Relaxed structures: Fm-3m BaO(100) on P21/c Bi2O3(10-1)

4 cells of BaO(100) on 1 of Bi2O3(10-1), with [01-1] along [101]; the film is strained by +3.3% and −3.9% in the plane and +0.3% along its normal. The learned potential PET-MAD placed the film on the substrate, for up to three pairs of terminations. DFT then relaxed up to 6 Å on each side of the interface, with the rest of the substrate held and the rest of the film rigid, and the same atoms of each slab alone.

The interface (28 Ba, 28 Bi and 70 O atoms), relaxed in r2SCAN+rVV10:
126
Lattice="7.495 0 0 0 8.0576 0 0 0 50.4" pbc="T T F"
O 7.407 3.695 6.519
Bi 5.25 4.451 6.638
Bi 0.958 5.331 7.222
O 3.081 4.641 7.438
O 6.172 6.117 7.548
O 5.322 3.447 8.456
O 2.1 1.764 8.606
Bi 7.366 2.294 8.668
O 0.859 4.277 9.064
Bi 2.692 7.829 9.168
O 4.935 0.303 9.31
Bi 3.198 3.637 9.339
Bi 5.94 6.569 9.757
O 0.506 7.623 9.982
O 3.741 5.732 10.241
O 7.144 2.383 10.869
O 2.878 0.344 11.213
Bi 4.772 1.503 11.421
Bi 0.093 4.375 11.839
O 2.3 3.798 11.946
O 5.903 7.82 11.897
Bi 0.613 0.349 11.988
Bi 3.442 5.536 12.417
O 5.35 4.414 12.67
O 1.083 6.437 12.89
O 4.515 1.62 13.64
O 0.249 3.644 13.86
Bi 2.156 2.522 14.113
Bi 5.028 7.688 14.535
O 3.281 4.286 14.565
O 7.239 0.257 14.654
Bi 5.492 3.659 14.685
Bi 0.869 6.55 15.107
O 2.776 7.673 15.359
O 6.005 5.649 15.579
O 1.942 2.409 16.33
O 5.17 0.385 16.55
Bi 7.078 1.507 16.802
Bi 2.455 4.399 17.225
O 4.665 3.772 17.344
O 0.707 7.8 17.255
Bi 2.918 0.37 17.374
Bi 5.79 5.536 17.797
O 0.203 4.414 18.049
O 3.431 6.437 18.269
O 6.863 1.62 19.02
O 2.597 3.644 19.24
Bi 4.504 2.522 19.492
O 5.633 4.268 19.969
Bi 7.332 7.713 19.96
O 2.109 0.278 20.1
Bi 0.385 3.666 20.07
Bi 3.169 6.509 20.482
O 0.834 5.694 20.847
O 5.152 7.538 20.847
O 4.284 2.339 21.67
O 7.482 0.395 21.977
Bi 2.044 1.43 22.189
Bi 4.899 4.407 22.443
O 7.053 3.873 22.67
O 3.043 7.71 22.67
Bi 5.273 0.15 22.861
O 2.481 4.377 23.011
Bi 0.732 5.66 23.122
O 5.669 6.303 23.729
O 4.939 3.387 24.476
O 1.978 1.867 24.613
Bi 7.065 2.7 24.786
Bi 2.867 3.67 25.123
O 0.4 4.57 25.16
Ba 5.409 5.559 26.405
O 6.936 2.775 26.995
Ba 1.439 0.861 27.207
Ba 5.023 1.034 27.306
O 3.129 2.937 27.322
O 3.342 6.975 27.411
Ba 1.406 5.276 27.516
O 7 7.168 27.463
O 5.133 1.095 29.925
O 1.421 1.014 29.978
Ba 3.287 3.1 30.004
Ba 6.993 3.086 29.969
O 1.371 5.073 30.072
Ba 3.351 7.057 30.072
Ba 6.974 7.106 30.092
O 5.2 5.015 30.2
Ba 1.402 1.047 32.806
Ba 5.149 1.047 32.806
O 3.276 3.062 32.806
O 7.023 3.062 32.806
Ba 1.402 5.076 32.806
Ba 5.149 5.076 32.806
O 3.276 7.09 32.806
O 7.023 7.09 32.806
O 1.402 1.047 35.571
O 5.149 1.047 35.571
Ba 3.276 3.062 35.571
Ba 7.023 3.062 35.571
O 1.402 5.076 35.571
O 5.149 5.076 35.571
Ba 3.276 7.09 35.571
Ba 7.023 7.09 35.571
Ba 1.402 1.047 38.337
Ba 5.149 1.047 38.337
O 3.276 3.062 38.337
O 7.023 3.062 38.337
Ba 1.402 5.076 38.337
Ba 5.149 5.076 38.337
O 3.276 7.09 38.337
O 7.023 7.09 38.337
Ba 3.28 3.064 41.117
Ba 7.027 3.064 41.117
Ba 3.28 7.093 41.117
Ba 7.027 7.093 41.117
O 1.395 1.048 41.18
O 5.142 1.048 41.18
O 1.395 5.077 41.18
O 5.142 5.077 41.18
O 3.27 3.053 43.706
O 7.017 3.053 43.706
O 3.27 7.082 43.706
O 7.017 7.082 43.706
Ba 1.402 1.045 43.849
Ba 5.149 1.045 43.849
Ba 1.402 5.074 43.849
Ba 5.149 5.074 43.849

The strained slab of Fm-3m BaO(100) alone (28 Ba and 28 O atoms), relaxed in r2SCAN+rVV10:
56
Lattice="7.495 0 0 0 8.0576 0 0 0 30.24" pbc="T T F"
Ba 1.404 1.049 6.848
Ba 5.152 1.049 6.848
Ba 1.404 5.078 6.848
Ba 5.152 5.078 6.848
O 3.276 3.062 6.989
O 7.023 3.062 6.989
O 3.276 7.09 6.989
O 7.023 7.09 6.989
O 1.403 1.05 9.495
O 5.151 1.05 9.495
O 1.403 5.079 9.495
O 5.151 5.079 9.495
Ba 3.279 3.064 9.578
Ba 7.026 3.064 9.578
Ba 3.279 7.093 9.578
Ba 7.026 7.093 9.578
Ba 1.405 1.05 12.354
Ba 5.153 1.05 12.354
O 3.279 3.065 12.354
O 7.027 3.065 12.354
Ba 1.405 5.079 12.354
Ba 5.153 5.079 12.354
O 3.279 7.093 12.354
O 7.027 7.093 12.354
O 1.405 1.05 15.12
O 5.153 1.05 15.12
Ba 3.279 3.065 15.12
Ba 7.027 3.065 15.12
O 1.405 5.079 15.12
O 5.153 5.079 15.12
Ba 3.279 7.093 15.12
Ba 7.027 7.093 15.12
Ba 1.405 1.05 17.885
Ba 5.153 1.05 17.885
O 3.279 3.065 17.885
O 7.027 3.065 17.885
Ba 1.405 5.079 17.885
Ba 5.153 5.079 17.885
O 3.279 7.093 17.885
O 7.027 7.093 17.885
O 1.399 1.051 20.728
O 5.146 1.051 20.728
Ba 3.284 3.067 20.665
Ba 7.031 3.067 20.665
O 1.399 5.08 20.728
O 5.146 5.08 20.728
Ba 3.284 7.096 20.665
Ba 7.031 7.096 20.665
O 3.274 3.056 23.254
O 7.021 3.056 23.254
O 3.274 7.084 23.254
O 7.021 7.084 23.254
Ba 1.405 1.048 23.397
Ba 5.153 1.048 23.397
Ba 1.405 5.077 23.397
Ba 5.153 5.077 23.397
